Relaxed structures: Fm-3m Au(111) on I4/mmm Sr4As2O(001)

10 cells of Au(111) on 3 of Sr4As2O(001), with [1-21] along [010]; the film is strained by −0.1% and −3.9% in the plane and +2.7% along its normal. The learned potential PET-MAD placed the film on the substrate, for up to three pairs of terminations. DFT then relaxed up to 6 Å on each side of the interface, with the rest of the substrate held and the rest of the film rigid, and the same atoms of each slab alone.

The strained slab of Fm-3m Au(111) alone (Au50), relaxed in r2SCAN+rVV10:
50
Lattice="4.8388 0 0 0 14.5165 0 0 0 23.04" pbc="T T F"
Au 2.777 1.447 6.627
Au 0.357 2.899 6.628
Au 2.777 4.35 6.628
Au 0.357 5.802 6.628
Au 2.777 7.254 6.628
Au 0.357 8.706 6.627
Au 2.777 10.157 6.627
Au 0.357 11.608 6.627
Au 2.777 13.06 6.627
Au 0.357 14.512 6.627
Au 4.409 1.449 9.104
Au 1.989 2.901 9.104
Au 4.409 4.352 9.105
Au 1.99 5.804 9.104
Au 4.409 7.256 9.104
Au 1.989 8.708 9.104
Au 4.409 10.159 9.104
Au 1.989 11.611 9.104
Au 4.409 13.062 9.104
Au 1.989 14.514 9.104
Au 1.198 1.447 11.524
Au 3.618 2.899 11.524
Au 1.198 4.351 11.524
Au 3.618 5.803 11.524
Au 1.198 7.254 11.524
Au 3.618 8.706 11.524
Au 1.198 10.158 11.524
Au 3.618 11.609 11.524
Au 1.198 13.061 11.524
Au 3.618 14.512 11.524
Au 2.813 1.442 13.966
Au 0.394 2.893 13.966
Au 2.813 4.345 13.966
Au 0.394 5.797 13.966
Au 2.813 7.248 13.966
Au 0.394 8.7 13.966
Au 2.813 10.152 13.966
Au 0.394 11.603 13.966
Au 2.813 13.055 13.966
Au 0.394 14.507 13.966
Au 4.433 1.443 16.473
Au 2.014 2.894 16.473
Au 4.433 4.346 16.473
Au 2.014 5.798 16.473
Au 4.433 7.25 16.473
Au 2.014 8.701 16.473
Au 4.433 10.153 16.473
Au 2.014 11.604 16.473
Au 4.433 13.056 16.473
Au 2.014 14.508 16.473
